Relaxed crystal structures

Y3ONS2 (C2/m), relaxed in HSE06:
{"group": "C2/m", "cell": {"a": 15.111, "b": 3.815, "c": 9.506, "beta": 99.57}, "sites": [["Y", "4i", 0.0527, 0, 0.2617], ["Y", "4i", 0.1962, 0, 0.6722], ["Y", "4i", 0.3899, 0, 0.0563], ["O", "4i", 0.4596, 0, 0.8615], ["N", "4i", 0.0946, 0, 0.8053], ["S", "4i", 0.2158, 0, 0.152], ["S", "4i", 0.3642, 0, 0.5308]]}

Y2CdSe4 (Fd-3m), relaxed in HSE06:
{"group": "Fd-3m", "origin": 2, "cell": {"a": 11.733}, "sites": [["Y", "16c", 0, 0, 0], ["Cd", "8b", 0.375, 0.375, 0.375], ["Se", "32e", 0.2433, 0.2433, 0.2433]]}

Y3NTe3 (P21/c), relaxed in HSE06:
{"group": "P2_1/c", "cell": {"a": 8.1, "b": 11.952, "c": 8.638, "beta": 108.67}, "sites": [["Y", "4e", 0.1027, 0.0242, 0.3636], ["Y", "4e", 0.2676, 0.7084, 0.1536], ["Y", "4e", 0.3367, 0.0877, 0.7952], ["N", "4e", 0.1728, 0.5346, 0.1235], ["Te", "4e", 0.0064, 0.2334, 0.687], ["Te", "4e", 0.2788, 0.5219, 0.5888], ["Te", "4e", 0.4521, 0.1938, 0.5181]]}

SrY2Se4 (Pnma), relaxed in HSE06:
{"group": "Pnma", "cell": {"a": 12.582, "b": 4.14, "c": 14.948}, "sites": [["Sr", "4c", 0.2405, 0.25, 0.165], ["Y", "4c", 0.0629, 0.25, 0.3891], ["Y", "4c", 0.083, 0.25, 0.9017], ["Se", "4c", 0.0899, 0.25, 0.5774], ["Se", "4c", 0.2947, 0.25, 0.827], ["Se", "4c", 0.3705, 0.25, 0.53], ["Se", "4c", 0.4732, 0.25, 0.2845]]}

Y2MgSe4 (Fd-3m), relaxed in HSE06:
{"group": "Fd-3m", "origin": 2, "cell": {"a": 11.631}, "sites": [["Y", "16c", 0, 0, 0], ["Mg", "8b", 0.375, 0.375, 0.375], ["Se", "32e", 0.2454, 0.2454, 0.2454]]}

Y2MgS4 (Fd-3m), relaxed in HSE06:
{"group": "Fd-3m", "origin": 2, "cell": {"a": 11.133}, "sites": [["Y", "16c", 0, 0, 0], ["Mg", "8b", 0.375, 0.375, 0.375], ["S", "32e", 0.2453, 0.2453, 0.2453]]}

Y2HgO4 (C2/m), relaxed in HSE06:
{"group": "C2/m", "cell": {"a": 13.558, "b": 3.609, "c": 10.017, "beta": 122.24}, "sites": [["Y", "4i", 0.119, 0, 0.4618], ["Y", "4i", 0.3415, 0, 0.1998], ["Hg", "4i", 0.3846, 0, 0.8368], ["O", "4i", 0.0818, 0, 0.6534], ["O", "4i", 0.2682, 0, 0.3878], ["O", "4i", 0.2969, 0, 0.9437], ["O", "4i", 0.4636, 0, 0.7185]]}

Y2O2(CN2) (P-3m1), relaxed in HSE06:
{"group": "P-3m1", "cell": {"a": 3.706, "c": 8.155}, "sites": [["Y", "2d", "1/3", "2/3", 0.3231], ["C", "1a", 0, 0, 0], ["O", "2d", "1/3", "2/3", 0.6034], ["N", "2c", 0, 0, 0.1499]]}

CaY2S4 (Pnma), relaxed in HSE06:
{"group": "Pnma", "cell": {"a": 11.995, "b": 3.922, "c": 14.067}, "sites": [["Ca", "4c", 0.2475, 0.25, 0.1636], ["Y", "4c", 0.0621, 0.25, 0.3859], ["Y", "4c", 0.0889, 0.25, 0.9025], ["S", "4c", 0.0918, 0.25, 0.5767], ["S", "4c", 0.2977, 0.25, 0.8179], ["S", "4c", 0.3702, 0.25, 0.5364], ["S", "4c", 0.4607, 0.25, 0.2831]]}
